Relaxed structures: Pnma MoO3(100) on P-3m1 HfS2(0001)

5 cells of MoO3(100) on 6 of HfS2(0001), with [010] along [11-20]; the film is strained by −1.6% and −3.3% in the plane and +2.8% along its normal. The learned potential PET-MAD placed the film on the substrate, for up to three pairs of terminations. DFT then relaxed up to 6 Å on each side of the interface, with the rest of the substrate held and the rest of the film rigid, and the same atoms of each slab alone.

The interface (24 Hf, 30 Mo, 90 O and 48 S atoms), relaxed in r2SCAN+rVV10:
192
Lattice="3.6298 0 0 0 18.8611 0 0 0 57.6" pbc="T T F"
S 1.813 1.04 6.926
S 3.628 4.183 6.926
S 1.813 7.327 6.926
S 3.628 10.47 6.926
S 1.813 13.614 6.926
S 3.628 16.757 6.926
Hf 1.81 3.13 8.362
Hf 3.624 6.273 8.362
Hf 1.81 9.417 8.362
Hf 3.624 12.56 8.362
Hf 1.81 15.704 8.362
Hf 3.624 18.847 8.362
S 3.626 2.088 9.796
S 1.812 5.232 9.796
S 3.626 8.375 9.796
S 1.812 11.519 9.796
S 3.626 14.662 9.796
S 1.812 17.806 9.796
S 1.815 1.048 12.807
S 0 4.191 12.807
S 1.815 7.335 12.807
S 0 10.478 12.807
S 1.815 13.622 12.807
S 0 16.765 12.807
Hf 0 0 14.243
Hf 1.815 3.143 14.243
Hf 0 6.287 14.243
Hf 1.815 9.431 14.243
Hf 0 12.574 14.243
Hf 1.815 15.718 14.243
S 0 2.096 15.679
S 1.815 5.239 15.679
S 0 8.383 15.679
S 1.815 11.526 15.679
S 0 14.67 15.679
S 1.815 17.813 15.679
S 1.815 1.048 18.693
S 0 4.191 18.693
S 1.815 7.335 18.693
S 0 10.478 18.693
S 1.815 13.622 18.693
S 0 16.765 18.693
Hf 0 0 20.128
Hf 1.815 3.143 20.128
Hf 0 6.287 20.128
Hf 1.815 9.431 20.128
Hf 0 12.574 20.128
Hf 1.815 15.718 20.128
S 0 2.096 21.564
S 1.815 5.239 21.564
S 0 8.383 21.564
S 1.815 11.526 21.564
S 0 14.67 21.564
S 1.815 17.813 21.564
S 1.815 13.618 24.479
S 0 16.79 24.503
S 1.815 1.089 24.586
S 1.815 7.307 24.644
S 0 10.434 24.559
S 0 4.196 24.663
Hf 0 12.575 25.925
Hf 1.815 15.712 25.922
Hf 1.815 9.433 26.037
Hf 0 18.855 25.99
Hf 1.815 3.138 26.098
Hf 0 6.288 26.108
S 1.815 11.577 27.383
S 0 14.671 27.36
S 1.815 17.773 27.388
S 0 2.047 27.505
S 1.815 5.235 27.542
S 0 8.419 27.503
O 1.814 3.282 30.297
O 1.812 7.25 30.287
O 1.813 10.824 30.333
O 1.814 14.702 30.271
O 1.811 18.563 30.324
Mo 1.815 14.792 31.935
Mo 1.814 3.46 31.955
Mo 1.813 7.255 31.955
Mo 1.813 11.002 31.99
Mo 1.812 18.578 31.99
O 1.815 5.215 32.172
O 1.815 12.757 32.211
O 1.815 16.538 32.221
O 1.815 1.449 32.341
O 1.815 8.981 32.332
O 0 3.243 32.532
O 3.629 6.993 32.516
O 0.001 14.551 32.508
O 0 18.319 32.546
O 0 10.78 32.561
O 1.812 3.301 34.438
O 1.812 7.049 34.434
O 1.811 10.843 34.441
O 1.812 14.603 34.427
O 1.811 18.371 34.442
O 3.627 1.304 34.707
O 3.627 5.075 34.702
O 3.626 8.848 34.707
O 3.626 12.622 34.703
O 3.626 16.391 34.702
Mo 3.627 3.044 35.002
Mo 3.627 6.813 35.002
Mo 3.627 10.586 35.002
Mo 3.627 14.36 35.001
Mo 3.627 18.129 35.003
O 3.628 3.137 36.667
O 3.628 6.909 36.667
O 3.628 10.681 36.667
O 3.628 14.453 36.667
O 3.628 18.226 36.667
O 1.814 1.256 37.318
O 1.814 5.028 37.318
O 1.814 8.8 37.318
O 1.814 12.572 37.318
O 1.814 16.345 37.318
Mo 1.814 1.173 38.989
Mo 1.814 4.945 38.989
Mo 1.814 8.718 38.989
Mo 1.814 12.49 38.989
Mo 1.814 16.262 38.989
O 1.814 3.216 39.286
O 1.814 6.988 39.286
O 1.814 10.76 39.286
O 1.814 14.532 39.286
O 1.814 18.304 39.286
O 0 1.417 39.554
O 0 5.189 39.554
O 0 8.961 39.554
O 0 12.733 39.554
O 0 16.505 39.554
O 1.794 1.381 41.436
O 1.794 5.153 41.436
O 1.794 8.926 41.436
O 1.794 12.698 41.436
O 1.794 16.47 41.436
O 3.607 3.349 41.71
O 3.607 7.122 41.71
O 3.607 10.894 41.71
O 3.607 14.666 41.71
O 3.607 18.438 41.71
Mo 3.61 1.621 42.003
Mo 3.61 5.394 42.003
Mo 3.61 9.166 42.003
Mo 3.61 12.938 42.003
Mo 3.61 16.71 42.003
O 3.616 1.532 43.676
O 3.616 5.305 43.676
O 3.616 9.077 43.676
O 3.616 12.849 43.676
O 3.616 16.621 43.676
O 1.792 3.42 44.304
O 1.792 7.193 44.304
O 1.792 10.965 44.304
O 1.792 14.737 44.304
O 1.792 18.509 44.304
Mo 1.788 3.507 45.972
Mo 1.788 7.279 45.972
Mo 1.788 11.051 45.972
Mo 1.788 14.823 45.972
Mo 1.788 18.596 45.972
O 1.777 1.47 46.267
O 1.777 5.242 46.267
O 1.777 9.014 46.267
O 1.777 12.787 46.267
O 1.777 16.559 46.267
O 3.596 3.268 46.531
O 3.596 7.04 46.531
O 3.596 10.812 46.531
O 3.596 14.584 46.531
O 3.596 18.356 46.531
O 1.781 3.315 48.439
O 1.781 7.087 48.439
O 1.781 10.86 48.439
O 1.781 14.632 48.439
O 1.781 18.404 48.439
O 3.594 1.341 48.727
O 3.594 5.113 48.727
O 3.594 8.885 48.727
O 3.594 12.657 48.727
O 3.594 16.43 48.727
Mo 3.597 3.085 49.017
Mo 3.597 6.858 49.017
Mo 3.597 10.63 49.017
Mo 3.597 14.402 49.017
Mo 3.597 18.174 49.017
O 3.599 3.178 50.679
O 3.599 6.951 50.679
O 3.599 10.723 50.679
O 3.599 14.495 50.679
O 3.599 18.267 50.679

The strained slab of Pnma MoO3(100) alone (30 Mo and 90 O atoms), relaxed in r2SCAN+rVV10:
120
Lattice="3.6298 0 0 0 18.8611 0 0 0 33.6" pbc="T T F"
O 1.814 3.383 6.66
O 1.814 7.154 6.66
O 1.812 10.926 6.66
O 1.816 14.699 6.66
O 1.815 18.47 6.66
Mo 1.815 3.473 8.322
Mo 1.815 7.245 8.323
Mo 1.813 11.018 8.322
Mo 1.817 14.79 8.323
Mo 1.815 18.562 8.323
O 1.817 1.443 8.617
O 1.816 5.215 8.619
O 1.816 8.987 8.618
O 1.816 12.759 8.617
O 1.817 16.532 8.619
O 0.001 3.23 8.89
O 0.001 7.002 8.891
O 0.001 10.774 8.89
O 0.002 14.546 8.89
O 0.002 18.319 8.89
O 1.813 3.289 10.801
O 1.813 7.061 10.801
O 1.812 10.834 10.801
O 1.812 14.606 10.801
O 1.812 18.378 10.801
O 3.627 1.304 11.066
O 3.627 5.076 11.066
O 3.627 8.849 11.066
O 3.627 12.621 11.066
O 3.627 16.393 11.067
Mo 3.628 3.042 11.364
Mo 3.629 6.814 11.364
Mo 3.628 10.586 11.364
Mo 3.628 14.358 11.364
Mo 3.628 18.131 11.364
O 3.629 3.136 13.03
O 3.629 6.908 13.03
O 3.629 10.68 13.03
O 3.629 14.453 13.03
O 3.629 18.225 13.03
O 1.815 1.255 13.681
O 1.815 5.027 13.681
O 1.815 8.8 13.681
O 1.815 12.572 13.681
O 1.815 16.344 13.681
Mo 1.815 1.173 15.352
Mo 1.815 4.945 15.352
Mo 1.815 8.717 15.352
Mo 1.815 12.489 15.352
Mo 1.815 16.262 15.352
O 1.815 3.215 15.649
O 1.815 6.987 15.649
O 1.815 10.759 15.649
O 1.815 14.531 15.649
O 1.815 18.304 15.649
O 0.001 1.416 15.917
O 0.001 5.188 15.917
O 0.001 8.96 15.917
O 0.001 12.733 15.917
O 0.001 16.505 15.917
O 1.796 1.381 17.799
O 1.796 5.153 17.799
O 1.796 8.925 17.799
O 1.796 12.697 17.799
O 1.796 16.469 17.799
O 3.609 3.349 18.073
O 3.609 7.121 18.073
O 3.609 10.893 18.073
O 3.609 14.665 18.073
O 3.609 18.438 18.073
Mo 3.611 1.621 18.366
Mo 3.611 5.393 18.366
Mo 3.611 9.165 18.366
Mo 3.611 12.937 18.366
Mo 3.611 16.709 18.366
O 3.617 1.532 20.038
O 3.617 5.304 20.038
O 3.617 9.076 20.038
O 3.617 12.848 20.038
O 3.617 16.621 20.038
O 1.794 3.42 20.667
O 1.794 7.192 20.667
O 1.794 10.964 20.667
O 1.794 14.736 20.667
O 1.794 18.509 20.667
Mo 1.79 3.506 22.335
Mo 1.79 7.278 22.335
Mo 1.79 11.05 22.335
Mo 1.79 14.823 22.335
Mo 1.79 18.595 22.335
O 1.779 1.469 22.63
O 1.779 5.242 22.63
O 1.779 9.014 22.63
O 1.779 12.786 22.63
O 1.779 16.558 22.63
O 3.597 3.267 22.894
O 3.597 7.039 22.894
O 3.597 10.811 22.894
O 3.597 14.584 22.894
O 3.597 18.356 22.894
O 1.782 3.315 24.802
O 1.782 7.087 24.802
O 1.782 10.859 24.802
O 1.782 14.631 24.802
O 1.782 18.404 24.802
O 3.596 1.34 25.09
O 3.596 5.112 25.09
O 3.596 8.885 25.09
O 3.596 12.657 25.09
O 3.596 16.429 25.09
Mo 3.598 3.085 25.38
Mo 3.598 6.857 25.38
Mo 3.598 10.629 25.38
Mo 3.598 14.401 25.38
Mo 3.598 18.174 25.38
O 3.6 3.178 27.042
O 3.6 6.95 27.042
O 3.6 10.722 27.042
O 3.6 14.494 27.042
O 3.6 18.267 27.042
